Relaxed crystal structures

In4Bi3As (Pm-3m), relaxed in r2SCAN+rVV10:
{"group": "Pm-3m", "cell": {"a": 6.105}, "sites": [["In", "1b", 0.5, 0.5, 0.5], ["In", "3d", 0.5, 0, 0], ["Bi", "3c", 0, 0.5, 0.5], ["As", "1a", 0, 0, 0]]}

In4Bi3As (P-43m), relaxed in PBEsol:
{"group": "P-43m", "cell": {"a": 6.561}, "sites": [["In", "4e", 0.2373, 0.2373, 0.2373], ["Bi", "3c", 0, 0.5, 0.5], ["As", "1a", 0, 0, 0]]}
